Relaxed crystal structures

Ag2InBO4 (I-4), relaxed in r2SCAN:
{"group": "I-4", "cell": {"a": 4.939, "c": 8.152}, "sites": [["Ag", "2a", 0, 0, 0], ["Ag", "2c", 0, 0.5, 0.25], ["In", "2b", 0, 0, 0.5], ["B", "2d", 0, 0.5, 0.75], ["O", "8g", 0.1507, 0.3018, 0.6479]]}

Na2InBO4 (I-4), relaxed in r2SCAN:
{"group": "I-4", "cell": {"a": 5.081, "c": 7.311}, "sites": [["Na", "2a", 0, 0, 0], ["Na", "2c", 0, 0.5, 0.25], ["In", "2b", 0, 0, 0.5], ["B", "2d", 0, 0.5, 0.75], ["O", "8g", 0.1611, 0.3098, 0.641]]}

SrAgInP2 (P3m1), relaxed in r2SCAN:
{"group": "P3m1", "cell": {"a": 4.315, "c": 7.376}, "sites": [["Sr", "1a", 0, 0, 0], ["Ag", "1b", "1/3", "2/3", 0.6981], ["In", "1c", "2/3", "1/3", 0.4133], ["P", "1b", "1/3", "2/3", 0.2726], ["P", "1c", "2/3", "1/3", 0.7589]]}

Sr2AgInP2H2 (P-4m2), relaxed in r2SCAN:
{"group": "P-4m2", "cell": {"a": 4.175, "c": 8.948}, "sites": [["Sr", "2g", 0, 0.5, 0.1504], ["Ag", "1d", 0, 0, 0.5], ["In", "1c", 0.5, 0.5, 0.5], ["P", "2g", 0, 0.5, 0.6874], ["H", "1a", 0, 0, 0], ["H", "1b", 0.5, 0.5, 0]]}

Sr2AgInAs2H2 (P-4m2), relaxed in r2SCAN:
{"group": "P-4m2", "cell": {"a": 4.26, "c": 8.995}, "sites": [["Sr", "2g", 0, 0.5, 0.146], ["Ag", "1d", 0, 0, 0.5], ["In", "1c", 0.5, 0.5, 0.5], ["As", "2g", 0, 0.5, 0.6953], ["H", "1a", 0, 0, 0], ["H", "1b", 0.5, 0.5, 0]]}

Eu2AgInAs2H2 (P-4m2), relaxed in r2SCAN:
{"group": "P-4m2", "cell": {"a": 4.22, "c": 8.541}, "sites": [["Eu", "2g", 0, 0.5, 0.142], ["Ag", "1d", 0, 0, 0.5], ["In", "1c", 0.5, 0.5, 0.5], ["As", "2g", 0, 0.5, 0.7116], ["H", "1a", 0, 0, 0], ["H", "1b", 0.5, 0.5, 0]]}

Sr2AgInP2H2 (Pccm), relaxed in r2SCAN:
{"group": "Pccm", "cell": {"a": 8.838, "b": 5.851, "c": 6.082}, "sites": [["Sr", "4q", 0.1497, 0.2506, 0], ["Ag", "2h", 0.5, 0.5, 0.25], ["In", "2f", 0.5, 0, 0.25], ["P", "4q", 0.6854, 0.2376, 0], ["H", "2e", 0, 0, 0.25], ["H", "2g", 0, 0.5, 0.25]]}

Sr2AgInP2H2 (Pmna), relaxed in r2SCAN:
{"group": "Pmna", "cell": {"a": 11.96, "b": 8.891, "c": 5.908}, "sites": [["Sr", "4h", 0, 0.1522, 0.2553], ["Sr", "4g", 0.25, 0.8522, 0.25], ["In", "4f", 0.1347, 0.5, 0], ["Ag", "4f", 0.3831, 0.5, 0], ["P", "4h", 0, 0.6821, 0.2243], ["P", "4g", 0.25, 0.3109, 0.25], ["H", "4e", 0.1256, 0, 0], ["H", "4e", 0.3759, 0, 0]]}

Sr2AgInAsPH2 (Pmna), relaxed in r2SCAN:
{"group": "Pmna", "cell": {"a": 12.077, "b": 8.917, "c": 5.968}, "sites": [["Sr", "4h", 0, 0.1499, 0.2566], ["Sr", "4g", 0.25, 0.8542, 0.25], ["In", "4f", 0.1366, 0.5, 0], ["Ag", "4f", 0.3822, 0.5, 0], ["As", "4h", 0, 0.691, 0.2262], ["P", "4g", 0.25, 0.3118, 0.25], ["H", "4e", 0.1261, 0, 0], ["H", "4e", 0.3755, 0, 0]]}

SrCaAgInAs2H2 (Pmna), relaxed in r2SCAN:
{"group": "Pmna", "cell": {"a": 12.047, "b": 8.725, "c": 5.936}, "sites": [["Ca", "4h", 0, 0.1345, 0.2522], ["Sr", "4g", 0.25, 0.8587, 0.25], ["In", "4f", 0.1346, 0.5, 0], ["Ag", "4f", 0.3827, 0.5, 0], ["As", "4h", 0, 0.6969, 0.2257], ["As", "4g", 0.25, 0.2935, 0.25], ["H", "4e", 0.1181, 0, 0], ["H", "4e", 0.3846, 0, 0]]}

BaSrAgInP2H2 (Pmna), relaxed in r2SCAN:
{"group": "Pmna", "cell": {"a": 12.192, "b": 9.149, "c": 5.992}, "sites": [["Ba", "4h", 0, 0.161, 0.2586], ["Sr", "4g", 0.25, 0.8512, 0.25], ["In", "4f", 0.1346, 0.5, 0], ["Ag", "4f", 0.384, 0.5, 0], ["P", "4h", 0, 0.6744, 0.2247], ["P", "4g", 0.25, 0.3217, 0.25], ["H", "4e", 0.133, 0, 0], ["H", "4e", 0.3663, 0, 0]]}

Sr2AgInP2H2 (P21/m), relaxed in r2SCAN:
{"group": "P2_1/m", "cell": {"a": 8.435, "b": 4.196, "c": 8.946, "beta": 89.23}, "sites": [["In", "2e", 0.151, 0.25, 0.5128], ["Ag", "2e", 0.6087, 0.25, 0.489], ["P", "2e", 0.8833, 0.25, 0.6713], ["P", "2e", 0.3771, 0.25, 0.7001], ["Sr", "2e", 0.8628, 0.25, 0.1411], ["Sr", "2e", 0.3822, 0.25, 0.156], ["H", "2e", 0.1257, 0.25, 0.0111], ["H", "2e", 0.6227, 0.25, -0.0101]]}

Ba2AgInP2H2 (Pmna), relaxed in r2SCAN:
{"group": "Pmna", "cell": {"a": 12.272, "b": 9.432, "c": 6.104}, "sites": [["Ba", "4h", 0, 0.164, 0.2573], ["Ba", "4g", 0.25, 0.8391, 0.25], ["In", "4f", 0.1345, 0.5, 0], ["Ag", "4f", 0.3849, 0.5, 0], ["P", "4h", 0, 0.6653, 0.2223], ["P", "4g", 0.25, 0.3295, 0.25], ["H", "4e", 0.1251, 0, 0], ["H", "4e", 0.3748, 0, 0]]}

Sr2AgInAsPH2 (R3m), relaxed in r2SCAN:
{"group": "R3m", "cell": {"a": 4.323, "c": 32.574}, "sites": [["Sr", "3a", 0, 0, 0], ["Sr", "3a", 0, 0, 0.2301], ["As", "3a", 0, 0, 0.7282], ["In", "3a", 0, 0, 0.4301], ["Ag", "3a", 0, 0, 0.8284], ["P", "3a", 0, 0, 0.5078], ["H", "3a", 0, 0, 0.9256], ["H", "3a", 0, 0, 0.3099]]}
